Relaxed structures: P63/mmc Re(10-10) on Fm-3m NbN(100)

5 cells of Re(10-10) on 6 of NbN(100), with [0001] along [001]; the film is strained by −1.0% and −3.9% in the plane and +1.7% along its normal. The learned potential PET-MAD placed the film on the substrate, for up to three pairs of terminations. DFT then relaxed up to 6 Å on each side of the interface, with the rest of the substrate held and the rest of the film rigid, and the same atoms of each slab alone.

The interface (36 N, 36 Nb and 50 Re atoms), relaxed in r2SCAN+rVV10:
122
Lattice="3.1143 3.1143 0 -9.3429 9.3429 0 0 0 38.4" pbc="T T F"
N -3.106 3.116 7.233
N 0.008 3.116 7.233
N -6.221 6.23 7.233
N -3.106 6.23 7.233
N -9.335 9.345 7.233
N -6.221 9.345 7.233
Nb -1.551 1.558 7.508
Nb -4.666 4.672 7.508
Nb -1.551 4.672 7.508
Nb -7.78 7.786 7.508
Nb -4.666 7.786 7.508
Nb -7.78 10.9 7.508
Nb 0.001 0.001 9.431
Nb -3.114 3.116 9.431
Nb 0.001 3.116 9.431
Nb -6.228 6.23 9.431
Nb -3.113 6.23 9.431
Nb -6.228 9.344 9.431
N -1.556 1.559 9.619
N 1.558 1.559 9.619
N -4.67 4.673 9.619
N -1.556 4.673 9.619
N -7.785 7.788 9.619
N -4.67 7.788 9.619
N 0 0 11.784
Nb -1.557 1.557 11.784
Nb 1.557 1.557 11.784
N -3.114 3.114 11.784
N 0 3.114 11.784
Nb -4.671 4.671 11.784
Nb -1.557 4.671 11.784
N -6.229 6.229 11.784
N -3.114 6.229 11.784
Nb -7.786 7.786 11.784
Nb -4.671 7.786 11.784
N -6.229 9.343 11.784
N 1.405 1.556 13.918
Nb -2.886 3.109 13.926
N -4.446 4.689 13.912
N -1.536 4.859 13.89
N -7.629 7.725 13.932
N -4.847 7.77 13.886
Nb -3.1 9.137 13.916
Nb -6.214 12.275 13.91
N 1.55 4.456 13.961
Nb -3.074 6.443 13.993
Nb -0.191 3.086 14.057
Nb -6.249 9.457 14.084
Nb -1.518 4.582 16.04
Nb -4.589 7.765 16.04
Nb -1.613 7.762 16.047
N -0.029 0.052 16.124
Nb -1.549 1.601 16.132
N -6.218 6.254 16.142
Nb -7.672 10.831 16.089
Nb -4.765 10.87 16.073
N -3.092 6.179 16.193
N -0.029 6.228 16.155
N 0.054 3.07 16.314
N -6.219 9.228 16.344
N -1.573 4.675 18.178
N -4.609 7.716 18.18
N -1.562 7.777 18.246
N -7.747 10.841 18.218
N -4.633 10.828 18.338
N 1.561 4.659 18.401
Nb -0.022 6.25 18.416
Nb -3.096 9.299 18.384
Nb -6.133 12.324 18.351
Nb -6.185 9.267 18.704
Nb 0.027 3.069 18.818
Nb -3.113 6.217 18.914
Re 1.121 5.101 20.53
Re -4.52 10.727 20.456
Re 2.961 3.256 20.926
Re -0.74 6.956 20.858
Re -2.593 8.811 20.877
Re -5.108 8.204 21.536
Re 0.525 2.578 21.59
Re -1.351 4.452 21.578
Re -6.976 10.072 21.573
Re -3.237 6.34 21.665
Re 0.188 6.029 23.116
Re -3.572 9.783 23.073
Re -5.407 11.619 23.134
Re 2.032 4.184 23.189
Re -1.685 7.902 23.277
Re 1.426 1.675 24.047
Re -0.439 3.54 24.012
Re -2.297 5.399 24.036
Re -4.196 7.296 24.036
Re -6.052 9.15 23.988
Re 2.988 3.226 25.605
Re 1.116 5.098 25.607
Re -0.748 6.963 25.617
Re -2.629 8.843 25.614
Re -4.49 10.703 25.591
Re 0.495 2.606 26.455
Re -1.373 4.475 26.455
Re -3.242 6.343 26.455
Re -5.111 8.212 26.455
Re -6.979 10.081 26.455
Re 2.049 4.163 28.064
Re 0.181 6.031 28.064
Re -1.688 7.9 28.064
Re -3.556 9.768 28.064
Re -5.425 11.637 28.064
Re 1.429 1.674 28.904
Re -0.439 3.542 28.904
Re -2.308 5.411 28.904
Re -4.177 7.279 28.904
Re -6.045 9.148 28.904
Re 2.984 3.231 30.499
Re 1.116 5.1 30.499
Re -0.753 6.968 30.499
Re -2.622 8.837 30.499
Re -4.49 10.706 30.499
Re 0.496 2.607 31.193
Re -1.373 4.476 31.193
Re -3.241 6.344 31.193
Re -5.11 8.213 31.193
Re -6.979 10.081 31.193

The slab of Fm-3m NbN(100) alone (36 N and 36 Nb atoms), relaxed in r2SCAN+rVV10:
72
Lattice="3.1143 3.1143 0 -9.3429 9.3429 0 0 0 25.6" pbc="T T F"
N -3.106 3.116 7.157
N 0.008 3.116 7.157
N -6.221 6.23 7.157
N -3.106 6.23 7.157
N -9.335 9.345 7.157
N -6.221 9.345 7.157
Nb -1.551 1.558 7.432
Nb -4.666 4.672 7.432
Nb -1.551 4.672 7.432
Nb -7.78 7.786 7.432
Nb -4.666 7.786 7.432
Nb -7.78 10.9 7.432
Nb 0.001 0.001 9.354
Nb -3.114 3.116 9.354
Nb 0.001 3.116 9.354
Nb -6.228 6.23 9.354
Nb -3.113 6.23 9.354
Nb -6.228 9.344 9.354
N -1.556 1.559 9.542
N 1.558 1.559 9.542
N -4.67 4.673 9.542
N -1.556 4.673 9.542
N -7.785 7.788 9.542
N -4.67 7.788 9.542
N 0 0 11.707
Nb -1.557 1.557 11.707
Nb 1.557 1.557 11.707
N -3.114 3.114 11.707
N 0 3.114 11.707
Nb -4.671 4.671 11.707
Nb -1.557 4.671 11.707
N -6.229 6.229 11.707
N -3.114 6.229 11.707
Nb -7.786 7.786 11.707
Nb -4.671 7.786 11.707
N -6.229 9.343 11.707
Nb -2.981 3.08 13.847
Nb -0.135 3.101 13.842
Nb -6.095 6.195 13.847
Nb -3.25 6.215 13.842
Nb -9.209 9.309 13.847
Nb -6.363 9.33 13.842
N 1.542 1.655 13.928
N 1.573 4.528 13.925
N -1.572 4.769 13.928
N -1.541 7.642 13.925
N -4.686 7.884 13.928
N -4.655 10.757 13.925
N -0.027 0.12 16.055
N 0.042 2.98 16.056
N -3.141 3.235 16.055
Nb 1.444 4.689 16.144
N -3.072 6.094 16.055
N -6.255 6.349 16.055
Nb -1.671 7.803 16.144
N -6.186 9.209 16.056
Nb -4.784 10.918 16.144
Nb -1.427 4.641 16.151
Nb -4.541 7.755 16.151
Nb -7.656 10.869 16.151
Nb -0.016 3.119 18.125
Nb -3.13 6.234 18.125
Nb 0.023 6.174 18.121
Nb -6.245 9.348 18.125
Nb -3.092 9.289 18.122
Nb -6.206 12.402 18.122
N 1.58 4.641 18.446
N -1.534 7.755 18.445
N -4.649 10.869 18.446
N 1.546 1.546 18.453
N -1.568 4.66 18.453
N -4.682 7.775 18.452

The strained slab of P63/mmc Re(10-10) alone (50 Re atoms), relaxed in r2SCAN+rVV10:
50
Lattice="3.1143 3.1143 0 -9.3429 9.3429 0 0 0 24" pbc="T T F"
Re -0.102 0.12 6.798
Re -1.97 1.988 6.798
Re -3.839 3.857 6.798
Re -5.707 5.726 6.798
Re -7.576 7.594 6.798
Re 0.521 2.612 7.532
Re -1.348 4.481 7.532
Re -3.217 6.349 7.532
Re -5.085 8.218 7.532
Re -6.954 10.086 7.532
Re -1.036 1.055 9.107
Re -2.905 2.923 9.107
Re -4.774 4.792 9.107
Re -6.642 6.66 9.107
Re -8.511 8.529 9.107
Re 1.455 1.678 9.981
Re -0.414 3.546 9.981
Re -2.282 5.415 9.981
Re -4.151 7.283 9.981
Re -6.019 9.152 9.981
Re -0.103 0.12 11.564
Re -1.971 1.989 11.564
Re -3.84 3.858 11.564
Re -5.708 5.726 11.564
Re -7.577 7.595 11.564
Re 0.521 2.612 12.408
Re -1.347 4.481 12.408
Re -3.216 6.349 12.408
Re -5.085 8.218 12.408
Re -6.953 10.086 12.408
Re -1.039 1.054 14.018
Re -2.907 2.923 14.018
Re -4.776 4.791 14.018
Re -6.644 6.66 14.018
Re -8.513 8.528 14.018
Re 1.455 1.679 14.857
Re -0.413 3.548 14.857
Re -2.282 5.417 14.857
Re -4.151 7.285 14.857
Re -6.019 9.154 14.857
Re -0.104 0.123 16.452
Re -1.973 1.991 16.452
Re -3.841 3.86 16.452
Re -5.71 5.728 16.452
Re -7.578 7.597 16.452
Re 0.522 2.613 17.146
Re -1.347 4.481 17.146
Re -3.215 6.35 17.146
Re -5.084 8.219 17.146
Re -6.952 10.087 17.146
